Relaxed point defects in ZnAlAsSe (R3m)

Each is one defect in a periodic cell, named by the atoms that it adds and removes. Nearby atoms may have rearranged, and its site needn't be the most stable one. Unless it was free, the lattice is the bulk crystal's, which may come from another functional.

Pb in place of one As atom (Al12As11PbSe12Zn12, charge -1), loosely relaxed in r2SCAN:
48
Lattice="-8.0216 2.3156 -6.543 -2.0054 -8.1047 -6.543 -10.027 1.1578 6.543" pbc="T T T"
Pb -10.034 -5.795 -10.702
Al -9.995 -3.387 -9.862
Se -4.042 -6.933 -7.515
Se -14.026 -3.471 -7.457
Se -6.01 -3.467 -7.475
Se -8.023 -0.032 -7.514
Se -10.017 -3.422 -7.409
Zn -16.057 -4.626 -6.563
Zn -12.021 -4.636 -6.568
Zn -8.016 -4.623 -6.571
Zn -4.024 -4.653 -6.541
Zn -6.042 -1.156 -6.533
Zn -10.021 -1.128 -6.499
As -15.989 -4.628 -4.151
As -7.969 -4.602 -4.15
As -18.018 -1.114 -4.15
As -12.011 -4.655 -4.144
As -4.002 -4.617 -4.119
As -14.036 -1.158 -4.123
As -10.066 -1.193 -4.085
As -5.999 -1.157 -4.113
As -12.083 2.299 -4.083
Al -14.018 -5.792 -3.39
Al -9.966 -5.754 -3.4
Al -5.987 -5.794 -3.356
Al -12.048 -2.355 -3.351
Al -16.04 -2.315 -3.375
Al -8.011 -2.289 -3.357
Al -14.081 1.162 -3.352
Al -4.039 -2.334 -3.342
Al -10.107 1.11 -3.287
Al -5.924 1.143 -3.317
Se -9.991 -5.771 -0.986
Se -12.045 -2.333 -0.906
Se -8.017 -2.31 -0.915
Se -4.01 -2.316 -0.891
Se -5.965 1.143 -0.863
Se -14.065 1.156 -0.908
Se -10.075 1.126 -0.844
Zn -10.032 -3.491 -0.02
Zn -6.019 -3.473 -0.001
Zn -12.082 -0.022 0.026
Zn -8.015 0.008 -0.025
Zn -3.984 -0.011 0.047
As -12.062 -0.019 2.435
As -8.03 0.031 2.399
Al -10.018 -1.14 3.153
Zn -10.03 1.159 6.393

Pb in place of one As atom (Al12As11PbSe12Zn12, charge +3), relaxed in r2SCAN:
48
Lattice="-8.0216 2.3156 -6.543 -2.0054 -8.1047 -6.543 -10.027 1.1578 6.543" pbc="T T T"
Pb -9.905 -5.722 -10.364
Al -10.147 -3.103 -9.816
Se -4.044 -6.9 -7.411
Se -14.05 -3.453 -7.419
Se -10.026 -3.466 -7.419
Se -6.016 -3.47 -7.448
Se -7.999 -0.049 -7.413
Zn -16.01 -4.669 -6.54
Zn -12.063 -4.556 -6.51
Zn -7.994 -4.615 -6.536
Zn -14.043 -1.156 -6.52
Zn -10.073 -1.13 -6.535
As -4.117 -4.543 -4.153
As -5.993 -1.298 -4.155
As -16.039 -4.61 -4.128
As -12.026 -4.614 -4.098
As -8.039 -4.642 -4.12
As -18.029 -1.174 -4.128
As -14.032 -1.156 -4.109
As -9.99 -1.212 -4.12
As -12.063 2.376 -4.119
Al -10.026 -5.792 -3.361
Al -14.034 -5.772 -3.344
Al -6.043 -5.738 -3.286
Al -7.992 -2.366 -3.286
Al -16.038 -2.315 -3.31
Al -12.066 -2.329 -3.304
Al -3.984 -2.301 -3.321
Al -5.751 0.866 -3.278
Al -14.068 1.134 -3.307
Al -10.505 0.883 -3.127
Se -9.985 -5.772 -0.878
Se -12.011 -2.278 -0.878
Se -8.015 -2.333 -0.875
Se -4.017 -2.313 -0.888
Se -13.991 1.154 -0.881
Se -9.96 1.203 -0.851
Se -6.013 1.158 -0.883
Zn -14.022 -3.394 -0.014
Zn -10.042 -3.437 0.003
Zn -7.978 -0.056 0.027
Zn -15.967 -0.019 -0.015
Zn -4.015 -0.044 0.009
Zn -12.025 0.003 0.067
As -8.006 -0.007 2.44
As -12.009 0.012 2.473
Al -10.01 -1.169 3.197
Zn -10.028 1.159 5.873

Pb in place of one As atom (Al12As11PbSe12Zn12, charge +2, atomic moments summing to 0.5 μB), relaxed in r2SCAN:
48
Lattice="-8.0216 2.3156 -6.543 -2.0054 -8.1047 -6.543 -10.027 1.1578 6.543" pbc="T T T"
Pb -9.855 -5.691 -10.762
Al -10.135 -3.208 -9.815
Se -4.036 -6.894 -7.477
Se -6.003 -3.466 -7.466
Se -7.988 -0.047 -7.479
Se -14.042 -3.447 -7.44
Se -10.011 -3.435 -7.412
Zn -16.029 -4.642 -6.568
Zn -7.992 -4.615 -6.562
Zn -12.038 -4.542 -6.537
Zn -10.027 -1.114 -6.55
As -16.047 -4.613 -4.153
As -4.082 -4.548 -4.155
As -5.98 -1.264 -4.154
As -18.037 -1.183 -4.155
As -12.021 -4.594 -4.127
As -8.031 -4.637 -4.142
As -9.967 -1.162 -4.125
As -14.02 -1.149 -4.125
As -12.013 2.374 -4.126
Al -14.029 -5.766 -3.381
Al -10.028 -5.792 -3.397
Al -6.027 -5.73 -3.315
Al -7.979 -2.354 -3.316
Al -16.035 -2.313 -3.339
Al -12.037 -2.306 -3.327
Al -3.975 -2.296 -3.331
Al -5.832 0.932 -3.278
Al -14.035 1.147 -3.33
Al -10.391 0.954 -3.113
Se -9.984 -5.766 -0.943
Se -12.007 -2.278 -0.899
Se -8.003 -2.327 -0.898
Se -3.998 -2.309 -0.894
Se -13.999 1.163 -0.902
Se -5.973 1.152 -0.874
Se -9.965 1.197 -0.812
Zn -10.029 -3.454 -0.027
Zn -6.006 -3.463 0.004
Zn -14.016 -3.423 -0.025
Zn -15.991 -0.007 -0.022
Zn -12.032 0.007 0.041
Zn -7.949 -0.044 0.004
Zn -3.973 -0.024 -0.007
As -12.004 0.015 2.444
As -7.988 -0.013 2.414
Al -10.005 -1.172 3.159
Zn -10.026 1.158 6.096

Pb in place of one As atom (Al24As23PbSe24Zn24, charge +1, atomic moments summing to 1 μB), relaxed in r2SCAN:
96
Lattice="12.0324 6.9469 0 12.0324 -6.9469 0 -4.0108 4.6313 -13.086" pbc="T T T"
Pb 8.105 -2.304 -10.664
As 14.021 1.15 -10.668
As 1.997 1.157 -10.667
As 10.027 1.169 -10.678
As 5.923 1.259 -10.684
As 0.062 4.625 -10.675
As 8.017 4.635 -10.667
As 12.036 4.596 -10.677
As 4.006 4.663 -10.677
As 15.975 4.654 -10.682
As 10.08 7.984 -10.683
As 6.023 8.08 -10.682
Al 3.989 0.019 -9.873
Al 12.019 -0.017 -9.879
Al -1.802 3.295 -9.868
Al 14.003 3.444 -9.882
Al 2.043 3.467 -9.889
Al 5.995 3.541 -9.881
Al 10.02 3.487 -9.887
Al 3.982 6.948 -9.881
Al 8.04 6.933 -9.874
Al 12.074 6.882 -9.882
Al 7.926 0.248 -9.844
Al 17.81 3.378 -9.811
Se 12.036 -0.007 -7.455
Se 2.017 3.471 -7.457
Se 10.033 3.473 -7.454
Se 14.041 3.466 -7.451
Se 10.049 -3.497 -7.439
Se 4.001 0.005 -7.449
Se 8.013 0.032 -7.429
Se 16.044 0.001 -7.449
Se 6.014 3.489 -7.449
Se 18.038 3.479 -7.42
Se 8.026 6.935 -7.449
Se 12.043 6.935 -7.449
Zn 10.033 -1.158 -6.557
Zn 12.034 2.309 -6.556
Zn 20.064 2.292 -6.552
Zn 14.038 -1.168 -6.548
Zn 6.002 -1.125 -6.536
Zn 0.027 2.306 -6.533
Zn 4.015 2.321 -6.549
Zn 16.02 2.301 -6.511
Zn 8.022 2.354 -6.518
Zn 6.018 5.796 -6.534
Zn 10.035 5.784 -6.547
Zn 14.037 5.777 -6.543
As 12.037 -4.631 -4.116
As 6.014 -1.152 -4.121
As 10.024 -1.161 -4.135
As 14.041 -1.162 -4.13
As 18.051 -1.151 -4.116
As 4.018 2.32 -4.132
As 8.027 2.323 -4.106
As 12.035 2.308 -4.138
As 16.041 2.316 -4.101
As 20.049 2.322 -4.136
As 10.028 5.79 -4.123
As 14.042 5.786 -4.123
Al 8.021 -2.312 -3.36
Al 12.034 -2.311 -3.363
Al 16.047 -2.315 -3.361
Al 14.036 1.148 -3.359
Al 2.019 1.16 -3.38
Al 6.02 1.162 -3.356
Al 10.033 1.154 -3.364
Al 18.053 1.159 -3.352
Al 22.054 1.164 -3.38
Al 8.023 4.636 -3.351
Al 12.037 4.618 -3.384
Al 16.048 4.632 -3.351
Se 8.007 -2.302 -0.922
Se 12.029 -2.302 -0.919
Se 16.045 -2.319 -0.921
Se 14.038 1.135 -0.921
Se 2.048 1.176 -0.922
Se 6.017 1.159 -0.918
Se 10.028 1.153 -0.923
Se 18.042 1.157 -0.913
Se 22.013 1.189 -0.922
Se 8.009 4.622 -0.91
Se 12.04 4.576 -0.926
Se 16.049 4.621 -0.912
Zn 12.027 6.942 -0.373
Zn 10.02 -3.425 -0.016
Zn 14.031 -3.438 -0.016
Zn 4.039 -0.028 -0.004
Zn 8.024 0.012 -0.013
Zn 12.027 0.006 -0.003
Zn 16.042 -0.013 -0.011
Zn 20.024 -0.024 -0.018
Zn 14.071 3.436 -0.013
Zn 6.004 3.467 -0.004
Zn 9.999 3.459 -0.022
Zn 18.048 3.469 -0.002

Pb in place of one As atom (Al24As23PbSe24Zn24, atomic moments summing to 0.5 μB), relaxed in r2SCAN:
96
Lattice="12.0324 6.9469 0 12.0324 -6.9469 0 -4.0108 4.6313 -13.086" pbc="T T T"
Pb 8.104 -2.305 -10.782
As 10.003 1.144 -10.666
As 2.003 1.162 -10.665
As 5.951 1.244 -10.673
As 14.022 1.15 -10.667
As 0.032 4.614 -10.667
As 8.024 4.639 -10.669
As 12.04 4.594 -10.672
As 16.008 4.649 -10.668
As 4.01 4.671 -10.675
As 10.076 8.017 -10.673
As 6.03 8.121 -10.663
Al 4.002 0.018 -9.884
Al 12.012 -0.025 -9.895
Al 2.03 3.481 -9.901
Al 6.004 3.532 -9.894
Al 10.021 3.467 -9.897
Al 14.025 3.451 -9.889
Al 8.041 6.946 -9.887
Al 12.066 6.894 -9.897
Al 3.999 6.965 -9.886
Al 7.919 0.143 -9.805
Al -1.891 3.342 -9.826
Al 17.915 3.45 -9.775
Se 4.013 0.004 -7.452
Se 12.03 -0.023 -7.462
Se 2.022 3.468 -7.463
Se 6.029 3.497 -7.458
Se 10.036 3.474 -7.457
Se 14.04 3.46 -7.452
Se 8.033 6.947 -7.454
Se 12.049 6.937 -7.459
Se 10.065 -3.503 -7.396
Se 8.011 0.049 -7.384
Se 16.049 0.002 -7.446
Se 18.022 3.475 -7.376
Zn 14.038 -1.17 -6.55
Zn 4.033 2.326 -6.567
Zn 12.031 2.288 -6.568
Zn 10.041 5.787 -6.551
Zn 10.021 -1.162 -6.545
Zn 6.012 -1.13 -6.513
Zn 0.035 2.303 -6.529
Zn 16.021 2.299 -6.495
Zn 20.063 2.309 -6.546
Zn 8.026 2.358 -6.503
Zn 6.029 5.801 -6.531
Zn 14.043 5.775 -6.548
As 4.033 2.329 -4.155
As 12.034 2.297 -4.154
As 12.048 -4.632 -4.118
As 10.026 -1.158 -4.12
As 14.039 -1.161 -4.128
As 6.014 -1.148 -4.1
As 18.054 -1.148 -4.109
As 8.029 2.332 -4.09
As 16.037 2.314 -4.084
As 20.042 2.329 -4.136
As 10.03 5.793 -4.131
As 14.045 5.787 -4.133
Al 12.036 -2.318 -3.354
Al 16.047 -2.316 -3.359
Al 2.038 1.167 -3.391
Al 10.035 1.159 -3.351
Al 22.05 1.173 -3.389
Al 12.038 4.608 -3.397
Al 8.023 -2.311 -3.346
Al 14.032 1.149 -3.347
Al 6.02 1.169 -3.345
Al 18.056 1.162 -3.337
Al 8.031 4.645 -3.337
Al 16.043 4.635 -3.341
Se 2.063 1.176 -0.976
Se 22.029 1.181 -0.973
Se 12.042 4.586 -0.979
Se 8.016 -2.306 -0.907
Se 12.027 -2.311 -0.911
Se 16.036 -2.323 -0.916
Se 14.036 1.146 -0.909
Se 6.014 1.164 -0.908
Se 10.03 1.173 -0.909
Se 18.049 1.155 -0.899
Se 8.02 4.64 -0.897
Se 16.043 4.627 -0.904
Zn 12.046 6.949 -0.246
Zn 10.024 -3.475 -0.011
Zn 14.024 -3.484 -0.01
Zn 18.042 -3.471 -0.005
Zn 4.01 -0.012 -0.001
Zn 8.026 0.015 -0.013
Zn 12.025 0.003 -0.003
Zn 16.042 -0.013 -0.008
Zn 20.071 0.004 -0.005
Zn 10.033 3.499 -0.007
Zn 14.041 3.469 -0.009
Zn 18.045 3.473 0
